Relaxed crystal structures

Cs3LuO3 (C2/m), relaxed in r2SCAN+rVV10:
{"group": "C2/m", "cell": {"a": 7.843, "b": 12.423, "c": 7.482, "beta": 101.83}, "sites": [["Cs", "4g", 0, 0.206, 0], ["Cs", "4h", 0, 0.2658, 0.5], ["Cs", "4i", 0.3593, 0, 0.1495], ["Lu", "4i", 0.1684, 0, 0.6511], ["O", "4i", 0.104, 0, 0.3601], ["O", "8j", 0.2062, 0.3643, 0.2314]]}

LuTaO4 (I41/a), relaxed in r2SCAN+rVV10:
{"group": "I4_1/a", "origin": 2, "cell": {"a": 5.117, "c": 10.732}, "sites": [["Ta", "4a", 0, 0.25, 0.125], ["Lu", "4b", 0, 0.25, 0.625], ["O", "16f", 0.1871, 0, 0.2174]]}

LuHO (P4/nmm), relaxed in r2SCAN+rVV10:
{"group": "P4/nmm", "origin": 2, "cell": {"a": 3.742, "c": 5.171}, "sites": [["Lu", "2c", 0.25, 0.25, 0.2155], ["O", "2a", 0.75, 0.25, 0], ["H", "2b", 0.75, 0.25, 0.5]]}

LuHO (P42/mmc), relaxed in r2SCAN+rVV10:
{"group": "P4_2/mmc", "cell": {"a": 3.621, "c": 10.337}, "sites": [["Lu", "2a", 0, 0, 0], ["Lu", "2f", 0.5, 0.5, 0.25], ["O", "4i", 0, 0.5, 0.1335], ["H", "4i", 0, 0.5, 0.3877]]}

Lu2HfH2O4 (P42/nmc), relaxed in r2SCAN+rVV10:
{"group": "P4_2/nmc", "origin": 1, "cell": {"a": 3.636, "c": 15.447}, "sites": [["Hf", "2a", 0, 0, 0], ["Lu", "4c", 0, 0, 0.3249], ["O", "4d", 0, 0.5, 0.0665], ["O", "4d", 0, 0.5, 0.2504], ["H", "4d", 0, 0.5, 0.4147]]}

LuOF (P42/mmc), relaxed in r2SCAN+rVV10:
{"group": "P4_2/mmc", "cell": {"a": 3.722, "c": 10.585}, "sites": [["Lu", "2a", 0, 0, 0], ["Lu", "2f", 0.5, 0.5, 0.25], ["O", "4i", 0, 0.5, 0.1332], ["F", "4i", 0, 0.5, 0.3852]]}

Pb2LuTaO6 (I4), relaxed in r2SCAN+rVV10:
{"group": "I4", "cell": {"a": 5.777, "c": 8.42}, "sites": [["Lu", "2a", 0, 0, 0.012], ["Ta", "2a", 0, 0, 0.5067], ["Pb", "4b", 0, 0.5, 0.2802], ["O", "2a", 0, 0, 0.2634], ["O", "2a", 0, 0, 0.7377], ["O", "8c", 0.2137, 0.3105, -0.0112]]}

Lu2HO2F (P42mc), relaxed in r2SCAN+rVV10:
{"group": "P4_2mc", "cell": {"a": 3.678, "c": 10.454}, "sites": [["Lu", "2a", 0, 0, -0.002], ["Lu", "2b", 0.5, 0.5, 0.2534], ["O", "2c", 0, 0.5, 0.1376], ["O", "2c", 0, 0.5, 0.8704], ["H", "2c", 0, 0.5, 0.3865], ["F", "2c", 0, 0.5, 0.6148]]}

Lu2Hf2O7 (P-4m2), relaxed in r2SCAN+rVV10:
{"group": "P-4m2", "cell": {"a": 3.611, "c": 10.372}, "sites": [["Lu", "2g", 0, 0.5, 0.1447], ["Hf", "2g", 0, 0.5, 0.6213], ["O", "1a", 0, 0, 0], ["O", "2e", 0, 0, 0.266], ["O", "2f", 0.5, 0.5, 0.2483], ["O", "1c", 0.5, 0.5, 0.5], ["O", "1d", 0, 0, 0.5]]}

Lu3H2O3F (P42mc), relaxed in r2SCAN+rVV10:
{"group": "P4_2mc", "cell": {"a": 3.661, "c": 15.573}, "sites": [["Lu", "2c", 0, 0.5, 0], ["Lu", "2c", 0, 0.5, 0.6657], ["Lu", "2c", 0, 0.5, 0.328], ["O", "2a", 0, 0, 0.0859], ["H", "2a", 0, 0, 0.2465], ["O", "2a", 0, 0, 0.4083], ["H", "2b", 0.5, 0.5, 0.0768], ["O", "2b", 0.5, 0.5, 0.2462], ["F", "2b", 0.5, 0.5, 0.4202]]}

Lu3H2O3F (Imm2), relaxed in r2SCAN+rVV10:
{"group": "Imm2", "cell": {"a": 3.656, "b": 10.989, "c": 5.183}, "sites": [["Lu", "2a", 0, 0, 0.005], ["Lu", "4d", 0, 0.3302, -0.0094], ["O", "2b", 0, 0.5, 0.7489], ["O", "4d", 0, 0.1694, 0.7416], ["F", "2b", 0, 0.5, 0.2481], ["H", "4d", 0, 0.1653, 0.2417]]}

Lu3H2O3F (P3m1), relaxed in r2SCAN+rVV10:
{"group": "P3m1", "cell": {"a": 3.658, "c": 8.984}, "sites": [["Lu", "1a", 0, 0, 0.004], ["Lu", "1c", "2/3", "1/3", 0.3308], ["Lu", "1b", "1/3", "2/3", 0.6586], ["O", "1a", 0, 0, 0.2512], ["O", "1c", "2/3", "1/3", 0.5767], ["O", "1b", "1/3", "2/3", 0.9197], ["F", "1a", 0, 0, 0.7476], ["H", "1c", "2/3", "1/3", 0.0861], ["H", "1b", "1/3", "2/3", 0.4145]]}
